Relaxed structures: Fm-3m NaCl(100) on R-3m KErS2(10-14)

9 cells of NaCl(100) on 4 of KErS2(10-14), with [01-1] along [4-40-1]; the film is strained by +3.2% and −4.4% in the plane and +0.6% along its normal. The learned potential PET-MAD placed the film on the substrate, for up to three pairs of terminations. DFT then relaxed up to 6 Å on each side of the interface, with the rest of the substrate held and the rest of the film rigid, and the same atoms of each slab alone.

The interface (63 Cl, 28 Er, 28 K, 63 Na and 56 S atoms), relaxed in r2SCAN+rVV10:
238
Lattice="7.9591 8.597 0 -7.9591 8.597 0 0 0 51.2" pbc="T T F"
K -3.974 6.032 6.624
K 0.006 6.032 6.624
K 3.986 6.032 6.624
S -5.966 8.497 6.62
S -1.987 8.497 6.62
S 1.993 8.497 6.62
S 5.972 8.497 6.62
K 0.006 14.629 6.624
Er 0 1.643 7.013
S -1.988 3.563 6.978
S 1.992 3.563 6.978
Er -3.979 10.24 7.013
Er 0 10.24 7.013
Er 3.98 10.24 7.013
S -1.988 12.16 6.978
S 1.992 12.16 6.978
S 0.001 1.759 9.662
Er -1.99 3.681 9.73
Er 1.989 3.681 9.73
K -5.967 7.913 9.731
K -1.988 7.913 9.731
K 1.992 7.913 9.731
K 5.971 7.913 9.731
S -3.979 10.355 9.662
S 0.001 10.355 9.662
S 3.98 10.355 9.662
Er -1.99 12.278 9.73
Er 1.989 12.278 9.73
S -3.98 5.531 9.907
S 0 5.531 9.907
S 3.979 5.531 9.907
S 0 14.128 9.907
S -1.99 3.672 12.512
S 1.99 3.672 12.512
S -1.99 12.269 12.512
S 1.99 12.269 12.512
K 0 1.228 12.698
Er -3.979 5.527 12.698
Er 0 5.527 12.698
Er 3.979 5.527 12.698
K -3.979 9.825 12.698
K 0 9.825 12.698
K 3.979 9.825 12.698
Er 0 14.124 12.698
S -5.969 7.382 12.884
S -1.99 7.382 12.884
S 1.99 7.382 12.884
S 5.969 7.382 12.884
S -3.979 5.514 15.425
S 0 5.514 15.425
S 3.98 5.514 15.425
S 0 14.111 15.425
K -1.99 3.071 15.611
K 1.99 3.071 15.611
Er -5.969 7.369 15.611
Er -1.99 7.369 15.611
Er 1.99 7.369 15.611
Er 5.969 7.369 15.611
K -1.99 11.668 15.611
K 1.99 11.668 15.611
S 0 0.627 15.797
S -3.98 9.224 15.797
S 0 9.224 15.797
S 3.979 9.224 15.797
S -5.969 7.356 18.338
S -1.99 7.356 18.338
S 1.99 7.356 18.338
S 5.969 7.356 18.338
Er 0 0.614 18.524
K -3.98 4.913 18.524
K 0 4.913 18.524
K 3.979 4.913 18.524
Er -3.979 9.211 18.524
Er 0 9.211 18.524
Er 3.979 9.211 18.524
K 0 13.51 18.524
S -1.99 2.469 18.71
S 1.99 2.469 18.71
S -1.99 11.066 18.71
S 1.99 11.066 18.71
S -0.001 0.614 21.278
S -3.976 9.21 21.278
S 0.007 9.212 21.27
S 3.975 9.212 21.27
Er -1.971 2.444 21.449
Er -2.005 11.04 21.448
Er 1.992 11.026 21.429
Er 1.991 2.461 21.481
S -3.985 4.346 21.511
K -5.968 6.831 21.451
K -1.966 6.804 21.465
K 1.991 6.772 21.513
K 5.948 6.805 21.466
S 0.008 12.943 21.51
S -0.004 4.324 21.604
S 3.988 4.324 21.604
Er -3.986 4.446 24.084
Er 0.01 13.044 24.082
S -2.047 2.538 24.156
S 1.993 2.522 24.189
S -1.928 11.134 24.155
S 1.991 11.167 24.154
Er -0.029 4.373 24.279
Er 4.015 4.372 24.275
S -1.988 6.167 24.544
K 0.02 8.71 24.533
K 3.964 8.711 24.534
S -1.988 14.766 24.547
K 0.008 0.066 24.591
S 1.993 6.078 24.618
K -3.982 8.664 24.591
S 1.992 14.786 24.56
Cl -0.554 4.041 27.29
Cl -3.374 12.635 27.299
Na -5.941 6.814 27.479
Na 4.711 6.88 27.541
Na 2.015 4.349 27.613
Na -0.669 6.887 27.567
Cl -5.94 9.694 27.612
Cl -0.644 9.803 27.619
Cl 4.684 9.801 27.616
Na -3.233 4.146 27.81
Cl -3.313 7.024 27.838
Na 2.02 9.919 27.849
Cl 2.022 12.649 27.761
Na -0.687 12.741 27.816
Cl -0.608 15.618 27.836
Na -0.621 1.253 27.884
Cl 2.023 7.153 27.913
Na -3.299 9.851 27.882
Cl 2.018 4.076 30.419
Cl -3.25 4.062 30.512
Cl -0.643 6.92 30.503
Cl 4.684 6.92 30.503
Na -5.939 9.759 30.458
Na -0.624 9.769 30.496
Na 4.664 9.765 30.493
Cl -0.668 12.659 30.515
Na 2.02 12.727 30.543
Cl -0.637 1.287 30.562
Na -0.61 4.12 30.569
Cl -5.94 6.942 30.551
Na -3.3 6.968 30.558
Na 2.021 6.994 30.58
Cl -3.281 9.884 30.562
Cl 2.02 9.873 30.585
Na -3.312 12.719 30.565
Na -0.62 15.565 30.557
Na -0.633 1.226 33.33
Na -3.286 4.091 33.33
Cl -0.633 4.091 33.33
Na 2.02 4.091 33.33
Na -5.939 6.957 33.33
Cl -3.286 6.957 33.33
Na -0.633 6.957 33.33
Cl 2.02 6.957 33.33
Na 4.673 6.957 33.33
Cl -5.939 9.823 33.33
Na -3.286 9.823 33.33
Cl -0.633 9.823 33.33
Na 2.02 9.823 33.33
Cl 4.673 9.823 33.33
Cl -3.286 12.688 33.33
Na -0.633 12.688 33.33
Cl 2.02 12.688 33.33
Cl -0.633 15.554 33.33
Cl -0.633 1.226 36.123
Cl -3.286 4.091 36.123
Na -0.633 4.091 36.123
Cl 2.02 4.091 36.123
Cl -5.939 6.957 36.123
Na -3.286 6.957 36.123
Cl -0.633 6.957 36.123
Na 2.02 6.957 36.123
Cl 4.673 6.957 36.123
Na -5.939 9.823 36.123
Cl -3.286 9.823 36.123
Na -0.633 9.823 36.123
Cl 2.02 9.823 36.123
Na 4.673 9.823 36.123
Na -3.286 12.688 36.123
Cl -0.633 12.688 36.123
Na 2.02 12.688 36.123
Na -0.633 15.554 36.123
Na -0.633 1.226 38.915
Na -3.286 4.091 38.915
Cl -0.633 4.091 38.915
Na 2.02 4.091 38.915
Na -5.939 6.957 38.915
Cl -3.286 6.957 38.915
Na -0.633 6.957 38.915
Cl 2.02 6.957 38.915
Na 4.673 6.957 38.915
Cl -5.939 9.823 38.915
Na -3.286 9.823 38.915
Cl -0.633 9.823 38.915
Na 2.02 9.823 38.915
Cl 4.673 9.823 38.915
Cl -3.286 12.688 38.915
Na -0.633 12.688 38.915
Cl 2.02 12.688 38.915
Cl -0.633 15.554 38.915
Cl -0.627 1.224 41.693
Cl -3.28 4.09 41.693
Na -0.624 4.099 41.726
Cl 2.026 4.09 41.693
Cl -5.933 6.956 41.693
Na -3.276 6.965 41.726
Cl -0.627 6.956 41.693
Na 2.029 6.965 41.726
Cl 4.679 6.956 41.693
Na -5.929 9.83 41.726
Cl -3.28 9.821 41.693
Na -0.623 9.83 41.726
Cl 2.026 9.821 41.693
Na 4.683 9.83 41.726
Na -3.277 12.696 41.726
Cl -0.627 12.687 41.693
Na 2.03 12.696 41.726
Na -0.624 15.562 41.726
Na -0.629 1.228 44.442
Na -3.282 4.094 44.442
Na 2.024 4.094 44.442
Na -5.935 6.96 44.442
Na -0.629 6.96 44.442
Na 4.677 6.96 44.442
Na -3.282 9.825 44.442
Na 2.024 9.825 44.442
Na -0.629 12.691 44.442
Cl -0.629 4.091 44.552
Cl -3.282 6.957 44.552
Cl 2.024 6.957 44.552
Cl -5.935 9.823 44.552
Cl -0.629 9.823 44.552
Cl 4.677 9.823 44.552
Cl -3.282 12.688 44.552
Cl 2.024 12.688 44.552
Cl -0.629 15.554 44.552

The strained slab of Fm-3m NaCl(100) alone (63 Cl and 63 Na atoms), relaxed in r2SCAN+rVV10:
126
Lattice="7.9591 8.597 0 -7.9591 8.597 0 0 0 30.24" pbc="T T F"
Cl -0.623 4.086 6.693
Cl -3.276 6.955 6.695
Cl 2.031 6.953 6.695
Cl -5.928 9.819 6.697
Cl -0.622 9.818 6.694
Cl 4.684 9.822 6.696
Cl -3.274 12.685 6.694
Cl 2.028 12.688 6.692
Cl -0.623 15.551 6.698
Na -0.621 1.224 6.809
Na -3.278 4.095 6.806
Na 2.031 4.091 6.807
Na -5.928 6.957 6.807
Na -0.623 6.954 6.805
Na 4.684 6.96 6.805
Na -3.274 9.825 6.805
Na 2.03 9.824 6.805
Na -0.622 12.687 6.805
Cl -0.628 1.222 9.549
Cl -3.28 4.088 9.548
Na -0.628 4.084 9.507
Cl 2.026 4.086 9.548
Cl -5.932 6.946 9.548
Na -3.278 6.953 9.509
Cl -0.626 6.952 9.548
Na 2.026 6.953 9.507
Cl 4.678 6.953 9.548
Na -5.933 9.816 9.507
Cl -3.279 9.819 9.548
Na -0.625 9.82 9.506
Cl 2.027 9.822 9.545
Na 4.678 9.819 9.507
Na -3.277 12.685 9.507
Cl -0.627 12.683 9.549
Na 2.026 12.697 9.504
Na -0.628 15.548 9.507
Na -0.63 1.222 12.326
Na -3.283 4.088 12.326
Cl -0.63 4.088 12.326
Na 2.023 4.088 12.326
Na -5.936 6.953 12.326
Cl -3.283 6.953 12.326
Na -0.63 6.953 12.326
Cl 2.023 6.953 12.326
Na 4.676 6.953 12.326
Cl -5.936 9.819 12.326
Na -3.283 9.819 12.326
Cl -0.63 9.819 12.326
Na 2.023 9.819 12.326
Cl 4.676 9.819 12.326
Cl -3.283 12.684 12.326
Na -0.63 12.684 12.326
Cl 2.023 12.684 12.326
Cl -0.63 15.55 12.326
Cl -0.63 1.222 15.118
Cl -3.283 4.088 15.118
Na -0.63 4.088 15.118
Cl 2.023 4.088 15.118
Cl -5.936 6.953 15.118
Na -3.283 6.953 15.118
Cl -0.63 6.953 15.118
Na 2.023 6.953 15.118
Cl 4.676 6.953 15.118
Na -5.936 9.819 15.118
Cl -3.283 9.819 15.118
Na -0.63 9.819 15.118
Cl 2.023 9.819 15.118
Na 4.676 9.819 15.118
Na -3.283 12.684 15.118
Cl -0.63 12.684 15.118
Na 2.023 12.684 15.118
Na -0.63 15.55 15.118
Na -0.63 1.222 17.911
Na -3.283 4.088 17.911
Cl -0.63 4.088 17.911
Na 2.023 4.088 17.911
Na -5.936 6.953 17.911
Cl -3.283 6.953 17.911
Na -0.63 6.953 17.911
Cl 2.023 6.953 17.911
Na 4.676 6.953 17.911
Cl -5.936 9.819 17.911
Na -3.283 9.819 17.911
Cl -0.63 9.819 17.911
Na 2.023 9.819 17.911
Cl 4.676 9.819 17.911
Cl -3.283 12.684 17.911
Na -0.63 12.684 17.911
Cl 2.023 12.684 17.911
Cl -0.63 15.55 17.911
Cl -0.624 1.22 20.688
Cl -3.277 4.086 20.688
Na -0.62 4.095 20.722
Cl 2.029 4.086 20.688
Cl -5.93 6.952 20.688
Na -3.273 6.961 20.722
Cl -0.624 6.952 20.688
Na 2.033 6.961 20.722
Cl 4.682 6.952 20.688
Na -5.926 9.826 20.722
Cl -3.277 9.817 20.688
Na -0.62 9.826 20.722
Cl 2.029 9.817 20.688
Na 4.686 9.826 20.722
Na -3.273 12.692 20.722
Cl -0.624 12.683 20.688
Na 2.033 12.692 20.722
Na -0.62 15.558 20.722
Na -0.626 1.225 23.438
Na -3.279 4.09 23.438
Na 2.027 4.09 23.438
Na -5.932 6.956 23.438
Na -0.626 6.956 23.438
Na 4.68 6.956 23.438
Na -3.279 9.822 23.438
Na 2.027 9.822 23.438
Na -0.626 12.687 23.438
Cl -0.626 4.087 23.548
Cl -3.279 6.953 23.548
Cl 2.027 6.953 23.548
Cl -5.932 9.819 23.548
Cl -0.626 9.819 23.548
Cl 4.68 9.819 23.548
Cl -3.279 12.684 23.548
Cl 2.027 12.684 23.548
Cl -0.626 15.55 23.548
